Relaxed point defects in TaV2C2 (R-3m)

Each is one defect in a periodic cell, named by the atoms that it adds and removes. Nearby atoms may have rearranged, and its site needn't be the most stable one. Unless it was free, the lattice is the bulk crystal's, which may come from another functional.

One interstitial H atom (C6HTa3V6), relaxed in r2SCAN with the lattice free:
16
Lattice="4.536 2.622 -0.0091 -9.072 0 0 -18.144 -7.0168 7.1043" pbc="T T T"
C -10.589 -0.878 1.307
C -7.561 -0.884 1.307
C -4.534 -0.878 1.307
V -12.097 -1.753 2.339
V -9.085 -1.732 2.341
V -6.038 -1.732 2.341
H -7.561 -2.619 3.007
V -13.613 -2.677 4.616
V -10.582 -2.677 4.616
V -16.633 -2.674 4.697
C -18.154 -3.537 5.663
C -15.113 -3.537 5.663
C -12.097 -3.528 5.662
Ta -19.654 -4.402 7.041
Ta -16.633 -4.409 7.03
Ta -13.613 -4.402 7.041

One interstitial N atom (C26NTa13V26), relaxed in r2SCAN with the lattice free:
66
Lattice="-4.5209 -4.3503 7.0681 -6.0279 1.7401 -7.0681 1.507 -6.0903 -7.0681" pbc="T T T"
N -6.025 -5.221 -10.608
V -4.573 -4.378 -9.467
C -3.018 -5.218 -8.458
C -4.522 -2.606 -8.445
C -6.025 -5.221 -8.274
Ta -1.513 -6.085 -7.104
Ta -3.019 -3.478 -7.073
Ta -4.519 -0.862 -7.074
Ta -7.542 -6.096 -7.043
Ta -4.509 -6.097 -7.043
Ta -6.025 -3.47 -7.043
C 0.003 -6.961 -5.873
C -9.045 -6.966 -5.689
C -6.024 -6.964 -5.678
C -3.004 -6.964 -5.689
C -1.51 -4.352 -5.702
C -7.535 -4.35 -5.678
C -4.516 -4.348 -5.678
C -6.026 -1.733 -5.689
C -3.014 -1.738 -5.699
C -4.516 0.875 -5.702
V -7.53 -7.838 -4.653
V -4.506 -7.838 -4.658
V -1.449 -7.803 -4.68
V -0.001 -5.282 -4.68
V -9.051 -5.228 -4.658
V -3.006 -5.216 -4.653
V -7.539 -2.608 -4.653
V -4.518 -2.597 -4.658
V -1.505 -2.612 -4.668
V -6.076 0.033 -4.68
V -3.012 0.001 -4.668
V -6.025 -5.221 -4.646
V -6.037 -8.694 -2.421
V -3.013 -8.694 -2.426
V -7.534 -6.091 -2.411
V -4.517 -6.092 -2.411
V -1.453 -6.125 -2.399
V -9.027 -3.474 -2.421
V -6.024 -3.479 -2.411
V -3.011 -3.494 -2.421
V 0.01 -3.483 -2.426
V -4.524 -0.876 -2.426
V -1.504 -0.871 -2.433
V -7.529 -0.809 -2.399
C -4.519 -9.568 -1.401
C -6.029 -6.962 -1.38
C -3.013 -6.967 -1.377
C -4.516 -4.354 -1.38
C -1.503 -4.358 -1.39
C -7.531 -4.347 -1.38
C -9.033 -1.736 -1.39
C -6.019 -1.74 -1.377
C -3.014 -1.743 -1.401
C 0.006 -1.741 -1.401
Ta -4.525 -7.836 -0.006
Ta -6.025 -5.221 -0.005
Ta -3.01 -5.229 -0.005
Ta -7.526 -2.605 -0.005
Ta -4.51 -2.614 -0.006
Ta -1.505 -2.622 -0.036
C -4.519 -6.095 1.369
C -6.021 -3.48 1.369
C -3.007 -3.486 1.366
V -4.516 -4.351 2.4
Ta -4.508 -4.346 7.032

One interstitial P atom (C26PTa13V26), relaxed in r2SCAN with the lattice free:
66
Lattice="-4.5623 -4.3901 7.0281 -6.0831 1.756 -7.0281 1.5208 -6.1462 -7.0281" pbc="T T T"
Ta -4.557 -4.385 -14.032
P -6.08 -5.269 -10.8
V -4.501 -4.368 -9.36
C -3.014 -5.283 -8.38
C -4.559 -2.617 -8.404
C -6.08 -5.269 -8.348
Ta -4.542 -0.886 -7.064
Ta -4.561 -6.152 -7.03
Ta -7.605 -6.143 -7.03
Ta -1.524 -6.148 -7.004
Ta -6.075 -3.511 -7.03
Ta -3.033 -3.511 -7.034
C -9.093 -6.986 -5.677
C -6.091 -7.023 -5.669
C -3.087 -7.019 -5.677
C -7.594 -4.382 -5.669
C -4.556 -4.401 -5.669
C -1.55 -4.356 -5.68
C -6.061 -1.801 -5.677
C -3.032 -1.756 -5.681
C -4.514 0.888 -5.68
C 0.003 -7.025 -5.59
V -1.78 -8.057 -4.645
V -7.577 -7.88 -4.634
V -4.595 -7.925 -4.643
V -6.08 -5.269 -4.642
V -3.071 -5.259 -4.634
V -9.123 -5.227 -4.643
V 0 -4.964 -4.645
V -7.593 -2.667 -4.634
V -4.522 -2.654 -4.643
V -1.53 -2.599 -4.638
V -5.815 -0.151 -4.645
V -3.002 -0.008 -4.638
V -6.062 -8.787 -2.401
V -3.053 -8.799 -2.405
V -7.592 -6.151 -2.406
V -4.561 -6.136 -2.406
V -9.136 -3.526 -2.401
V -6.089 -3.519 -2.406
V -3.043 -3.494 -2.401
V -0.006 -3.491 -2.405
V -4.537 -0.882 -2.405
V -1.518 -0.879 -2.375
V -1.567 -6.107 -2.332
V -7.611 -0.941 -2.332
C -6.083 -7.025 -1.386
C -3.054 -7.034 -1.376
C -7.6 -4.389 -1.386
C -4.558 -4.393 -1.386
C -1.518 -4.363 -1.352
C -9.146 -1.771 -1.352
C -6.065 -1.766 -1.376
C -4.565 -9.665 -1.349
C -3.03 -1.758 -1.349
C 0 -1.748 -1.349
Ta -4.562 -7.884 -0.035
Ta -6.08 -5.269 -0.02
Ta -3.043 -5.264 -0.006
Ta -7.603 -2.64 -0.006
Ta -4.575 -2.646 -0.036
Ta -1.514 -2.639 0.024
C -4.563 -6.141 1.347
C -3.052 -3.558 1.348
C -6.084 -3.519 1.347
V -4.584 -4.419 2.39

One interstitial B atom (BC26Ta13V26), relaxed in r2SCAN with the lattice free:
66
Lattice="-4.5401 -4.3687 7.0141 -6.0534 1.7475 -7.0141 1.5134 -6.1162 -7.0141" pbc="T T T"
Ta -4.517 -4.377 -13.992
C -6.038 -5.251 -10.173
V -4.392 -4.296 -9.403
B -6.038 -5.251 -8.507
C -2.987 -5.243 -8.344
C -4.51 -2.607 -8.335
Ta -7.556 -6.128 -6.984
Ta -4.518 -6.127 -6.984
Ta -1.501 -6.118 -6.978
Ta -6.039 -3.497 -6.984
Ta -3.007 -3.498 -6.964
Ta -4.526 -0.881 -6.959
C 0.016 -6.998 -5.691
C -9.056 -6.996 -5.606
C -6.034 -6.997 -5.614
C -3.017 -6.992 -5.606
C -7.552 -4.38 -5.614
C -4.527 -4.374 -5.614
C -1.498 -4.378 -5.594
C -6.04 -1.764 -5.606
C -3.014 -1.755 -5.592
C -4.525 0.867 -5.594
V -7.553 -7.871 -4.575
V -4.53 -7.866 -4.577
V -1.452 -7.84 -4.572
V -6.038 -5.251 -4.604
V -3.011 -5.252 -4.575
V 0.021 -5.306 -4.572
V -9.056 -5.248 -4.577
V -7.55 -2.628 -4.575
V -4.527 -2.638 -4.577
V -1.492 -2.633 -4.572
V -6.088 0.015 -4.572
V -3.016 -0.011 -4.572
V -3.032 -8.759 -2.35
V -1.634 -6.051 -2.389
V 0.014 -3.478 -2.35
V -7.547 -1.037 -2.389
V -4.502 -0.893 -2.35
V -6.013 -8.735 -2.347
V -7.536 -6.101 -2.349
V -4.552 -6.123 -2.349
V -9.067 -3.53 -2.347
V -6.025 -3.528 -2.349
V -3.032 -3.488 -2.347
V -1.498 -0.882 -2.348
C -4.52 -9.62 -1.322
C -6.034 -6.996 -1.312
C -3.038 -6.997 -1.321
C -7.551 -4.382 -1.312
C -4.528 -4.375 -1.312
C -1.516 -4.36 -1.33
C -9.07 -1.78 -1.33
C -6.025 -1.779 -1.321
C -3.012 -1.752 -1.322
C 0.013 -1.759 -1.322
Ta -1.501 -2.636 0.036
Ta -4.524 -7.874 0.055
Ta -6.038 -5.251 0.058
Ta -3.017 -5.25 0.05
Ta -7.548 -2.635 0.05
Ta -4.522 -2.628 0.055
C -4.523 -6.127 1.422
C -6.036 -3.5 1.422
C -3.01 -3.503 1.42
V -4.524 -4.37 2.442

One interstitial Cu atom (C26CuTa13V26), relaxed in r2SCAN with the lattice free:
66
Lattice="-4.564 -4.3917 7.0329 -6.0853 1.7567 -7.0329 1.5213 -6.1484 -7.0329" pbc="T T T"
Cu -6.085 -5.272 -10.563
V -4.39 -4.299 -9.359
C -6.085 -5.272 -8.475
C -3.004 -5.284 -8.392
C -4.557 -2.606 -8.406
Ta -7.598 -6.146 -7.061
Ta -4.571 -6.145 -7.061
Ta -6.086 -3.525 -7.061
Ta -4.547 -0.887 -7.066
Ta -1.513 -6.155 -7.033
Ta -3.028 -3.504 -7.028
C -9.098 -7.001 -5.702
C -6.092 -7.029 -5.683
C -3.081 -7.016 -5.702
C -7.603 -4.387 -5.683
C -4.56 -4.399 -5.683
C -1.544 -4.372 -5.688
C -6.076 -1.798 -5.702
C -3.035 -1.758 -5.68
C -4.533 0.886 -5.688
C 0 -7.028 -5.619
V -1.694 -8.001 -4.735
V -4.591 -7.911 -4.657
V -6.085 -5.272 -4.657
V -9.117 -5.246 -4.657
V 0.006 -5.075 -4.735
V -4.546 -2.658 -4.657
V -5.917 -0.105 -4.735
V -7.587 -7.886 -4.643
V -3.07 -5.266 -4.643
V -7.597 -2.664 -4.643
V -1.525 -2.612 -4.646
V -3.019 -0.01 -4.646
V -6.057 -8.781 -2.404
V -3.061 -8.806 -2.417
V -7.587 -6.134 -2.415
V -4.587 -6.142 -2.415
V -9.138 -3.541 -2.404
V -6.08 -3.539 -2.415
V -3.059 -3.493 -2.404
V -0.008 -3.488 -2.417
V -4.536 -0.886 -2.417
V -1.521 -0.88 -2.403
V -1.689 -6.047 -2.326
V -7.611 -1.077 -2.326
C -4.557 -9.663 -1.378
C -6.082 -7.022 -1.38
C -3.072 -7.038 -1.373
C -7.602 -4.399 -1.38
C -4.571 -4.394 -1.38
C -1.53 -4.354 -1.359
C -9.157 -1.786 -1.359
C -6.061 -1.78 -1.373
C -3.046 -1.753 -1.378
C -0.002 -1.765 -1.378
Ta -4.566 -7.889 -0.033
Ta -6.085 -5.272 -0.014
Ta -3.058 -5.265 0.005
Ta -7.604 -2.654 0.005
Ta -4.578 -2.647 -0.033
Ta -1.52 -2.627 0
Ta -0.008 -0.006 0
C -3.049 -3.546 1.345
C -4.568 -6.144 1.353
C -6.088 -3.522 1.353
V -4.582 -4.409 2.387

One interstitial Co atom (C26CoTa13V26), relaxed in r2SCAN with the lattice free:
66
Lattice="-4.5551 -4.3821 7.0037 -6.0884 1.7491 -7.0157 1.5155 -6.1559 -7.0186" pbc="T T T"
Ta -4.581 -4.417 -14.011
Co -5.838 -5.188 -10.53
V -4.337 -4.27 -9.324
C -6.072 -5.278 -8.529
C -2.988 -5.306 -8.355
C -4.565 -2.592 -8.376
Ta -7.605 -6.154 -7.057
Ta -4.573 -6.157 -7.052
Ta -6.086 -3.539 -7.06
Ta -1.512 -6.163 -6.996
Ta -3.028 -3.506 -7.001
Ta -4.553 -0.894 -7.04
C -9.108 -7.014 -5.681
C -6.093 -7.034 -5.68
C -3.071 -7.031 -5.676
C -7.609 -4.402 -5.685
C -4.569 -4.409 -5.68
C -1.566 -4.369 -5.673
C -6.084 -1.839 -5.705
C -3.045 -1.761 -5.656
C -4.548 0.876 -5.65
C 0.008 -7.039 -5.534
V -1.651 -7.978 -4.653
V -6.09 -5.281 -4.661
V -0.055 -5.076 -4.682
V -5.927 -0.176 -4.699
V -7.576 -7.883 -4.64
V -4.591 -7.915 -4.646
V -9.12 -5.258 -4.648
V -3.076 -5.282 -4.634
V -7.61 -2.681 -4.644
V -4.551 -2.684 -4.642
V -1.541 -2.609 -4.624
V -3.038 -0.012 -4.623
V -6.042 -8.781 -2.402
V -3.058 -8.801 -2.405
V -7.585 -6.12 -2.418
V -4.59 -6.137 -2.413
V -1.677 -6.1 -2.39
V -9.141 -3.541 -2.401
V -6.083 -3.518 -2.411
V -3.052 -3.498 -2.398
V -0.017 -3.476 -2.406
V -7.662 -1.051 -2.38
V -4.521 -0.899 -2.399
V -1.52 -0.879 -2.378
C -4.556 -9.665 -1.364
C -6.078 -7.015 -1.382
C -3.073 -7.034 -1.376
C -7.603 -4.389 -1.383
C -4.57 -4.386 -1.381
C -1.529 -4.377 -1.374
C -9.161 -1.788 -1.352
C -6.079 -1.766 -1.388
C -3.041 -1.756 -1.361
C -0.008 -1.762 -1.359
Ta -4.562 -7.883 -0.033
Ta -6.084 -5.261 -0.016
Ta -3.054 -5.263 -0.008
Ta -7.605 -2.645 -0.005
Ta -4.572 -2.638 -0.018
Ta -1.521 -2.636 0.01
C -4.567 -6.137 1.348
C -6.087 -3.513 1.352
C -3.051 -3.53 1.355
V -4.577 -4.401 2.381

One interstitial He atom (C26HeTa13V26), relaxed in r2SCAN with the lattice free:
66
Lattice="-4.5402 -4.3688 7.0304 -6.0536 1.7475 -7.0304 1.5134 -6.1163 -7.0304" pbc="T T T"
V -4.54 -4.364 -9.436
C -6.037 -5.247 -8.382
C -3.025 -5.242 -8.408
C -4.541 -2.619 -8.405
Ta -7.563 -6.122 -7.019
Ta -4.54 -6.121 -7.043
Ta -1.513 -6.116 -7.019
Ta -6.051 -3.489 -7.019
Ta -3.029 -3.49 -7.046
Ta -4.541 -0.87 -7.037
C -9.048 -6.974 -5.681
C -6.047 -6.995 -5.664
C -3.024 -6.991 -5.657
C -0.001 -6.987 -5.657
C -1.515 -4.371 -5.657
C -4.571 -4.349 -5.681
C -6.053 -1.739 -5.664
C -3.031 -1.744 -5.669
C -4.535 0.875 -5.669
C -7.567 -4.369 -5.65
V -3.15 -5.173 -4.684
V 0.121 -5.171 -4.684
V -7.539 -7.876 -4.632
V -4.525 -7.866 -4.642
V -6.071 -5.255 -4.63
V -9.082 -5.221 -4.63
V -7.547 -2.63 -4.63
V -4.544 -2.591 -4.632
V -1.523 -2.633 -4.642
V -6.059 0.014 -4.642
V -3.027 0 -4.64
He -1.513 -6.116 -3.938
V -6.055 -8.738 -2.406
V -3.023 -8.74 -2.406
V -7.562 -6.115 -2.402
V -4.54 -6.111 -2.401
V -9.081 -3.5 -2.402
V -6.057 -3.491 -2.402
V -3.031 -3.497 -2.406
V 0.005 -3.498 -2.401
V -7.572 -0.877 -2.401
V -4.539 -0.875 -2.406
V -1.513 -0.872 -2.406
V -1.513 -6.116 -2.25
C -4.54 -9.613 -1.377
C -6.054 -6.99 -1.381
C -3.039 -7.002 -1.352
C -7.567 -4.369 -1.378
C -4.542 -4.371 -1.375
C -1.518 -4.352 -1.352
C -9.078 -1.748 -1.375
C -6.053 -1.748 -1.381
C -3.028 -1.747 -1.377
C 0 -1.747 -1.381
Ta -4.544 -7.862 -0.013
Ta -6.057 -5.245 -0.006
Ta -3.033 -5.244 0.011
Ta -7.563 -2.623 -0.006
Ta -4.544 -2.625 -0.016
Ta -1.509 -2.619 -0.013
C -3.029 -3.531 1.35
C -4.548 -6.12 1.366
C -6.055 -3.5 1.362
V -3.025 -1.888 2.346
V -4.565 -4.387 2.398
Ta -4.535 -4.37 7.015

One interstitial Al atom (AlC26Ta13V26, net moment 2.1 μB), relaxed in r2SCAN with the lattice free:
66
Lattice="-4.5704 -4.3978 7.0383 -6.0938 1.7591 -7.0383 1.5234 -6.157 -7.0383" pbc="T T T"
Ta -4.572 -4.392 -14.063
Al -6.092 -5.27 -10.559
V -4.373 -4.286 -9.339
C -6.092 -5.27 -8.474
C -2.997 -5.287 -8.378
C -4.563 -2.589 -8.395
Ta -7.612 -6.148 -7.054
Ta -4.572 -6.147 -7.054
Ta -6.092 -3.515 -7.054
Ta -4.552 -0.881 -7.059
Ta -1.518 -6.152 -7.025
Ta -3.029 -3.501 -7.019
C -9.1 -6.996 -5.701
C -6.1 -7.029 -5.678
C -3.093 -7.012 -5.701
C -7.611 -4.384 -5.678
C -4.565 -4.398 -5.678
C -1.555 -4.364 -5.684
C -6.083 -1.802 -5.701
C -3.039 -1.749 -5.672
C -4.529 0.903 -5.684
C 0.002 -7.029 -5.605
V -1.717 -8.014 -4.74
V -6.092 -5.27 -4.654
V 0.009 -5.049 -4.74
V -5.903 -0.11 -4.74
V -7.598 -7.887 -4.632
V -4.602 -7.916 -4.647
V -3.073 -5.266 -4.632
V -9.129 -5.238 -4.647
V -7.605 -2.657 -4.632
V -4.545 -2.657 -4.647
V -1.529 -2.606 -4.637
V -3.019 0 -4.637
V -6.059 -8.781 -2.394
V -3.062 -8.81 -2.408
V -7.597 -6.131 -2.404
V -4.594 -6.143 -2.404
V -9.149 -3.544 -2.394
V -6.085 -3.537 -2.404
V -3.068 -3.486 -2.394
V -0.009 -3.485 -2.408
V -4.541 -0.876 -2.408
V -1.522 -0.872 -2.387
V -1.71 -6.033 -2.301
V -7.622 -1.094 -2.301
C -4.56 -9.668 -1.362
C -6.091 -7.023 -1.368
C -3.085 -7.045 -1.357
C -7.61 -4.395 -1.368
C -4.575 -4.393 -1.368
C -6.058 -1.778 -1.357
C -0.003 -1.759 -1.362
C -3.049 -1.744 -1.362
C -1.531 -4.341 -1.34
C -9.178 -1.785 -1.34
Ta -4.57 -7.89 -0.021
Ta -6.092 -5.27 -0.001
Ta -3.062 -5.262 0.019
Ta -7.614 -2.65 0.019
Ta -4.584 -2.642 -0.021
Ta -1.521 -2.627 0.013
C -4.574 -6.146 1.366
C -3.051 -3.553 1.355
C -6.093 -3.518 1.366
V -4.587 -4.41 2.401

One interstitial F atom (C26FTa13V26, net moment 0.8 μB), relaxed in r2SCAN with the lattice free:
66
Lattice="-4.5472 -4.3756 7.0558 -6.063 1.7502 -7.0558 1.5157 -6.1258 -7.0558" pbc="T T T"
F -4.545 -6.126 -10.122
V -4.548 -4.214 -9.428
C -6.082 -5.246 -8.413
C -3.014 -5.235 -8.413
C -4.541 -2.576 -8.395
Ta -4.545 -6.126 -7.057
Ta -4.531 -0.877 -7.077
Ta -7.59 -6.126 -7.041
Ta -1.51 -6.124 -7.044
Ta -6.064 -3.499 -7.044
Ta -3.023 -3.49 -7.041
C -9.1 -6.999 -5.679
C -6.061 -6.997 -5.685
C -3.033 -7.003 -5.685
C -0.022 -6.999 -5.703
C -7.577 -4.381 -5.681
C -4.542 -4.378 -5.685
C -1.518 -4.373 -5.681
C -6.051 -1.773 -5.703
C -3.023 -1.745 -5.679
C -4.531 0.895 -5.703
V -6.061 0 -4.882
V -7.571 -7.857 -4.652
V -4.542 -7.875 -4.651
V -1.533 -7.881 -4.652
V -6.061 -5.254 -4.651
V -3.032 -5.249 -4.651
V -0.007 -5.233 -4.657
V -7.588 -2.643 -4.657
V -4.531 -2.64 -4.652
V -3.009 -0.001 -4.657
V -9.094 -5.25 -4.649
V -1.512 -2.625 -4.649
V -6.078 -8.748 -2.394
V -3.057 -8.744 -2.402
V -7.557 -6.106 -2.402
V -4.545 -6.126 -2.4
V -1.508 -6.142 -2.394
V -9.092 -3.515 -2.403
V -6.05 -3.487 -2.394
V -3.022 -3.528 -2.402
V -0.01 -3.494 -2.403
V -7.715 -0.959 -2.372
V -4.404 -0.953 -2.372
V -1.502 -0.868 -2.403
C -4.557 -9.621 -1.372
C -6.061 -6.994 -1.369
C -3.036 -7.005 -1.369
C -7.566 -4.368 -1.372
C -4.539 -4.38 -1.369
C -1.512 -4.389 -1.372
C -6.055 -1.772 -1.357
C 0.002 -1.75 -1.39
C -9.137 -1.771 -1.339
C -2.989 -1.779 -1.339
Ta -3.035 -10.489 -0.022
Ta -4.551 -7.872 0.001
Ta -3.03 -5.258 0.001
Ta -6.054 -5.248 0.001
Ta -7.577 -2.629 0.012
Ta -4.539 -2.637 0.015
Ta -1.522 -2.637 -0.022
C -4.545 -6.126 1.378
C -6.056 -3.498 1.375
C -3.027 -3.508 1.377
V -4.545 -4.378 2.407
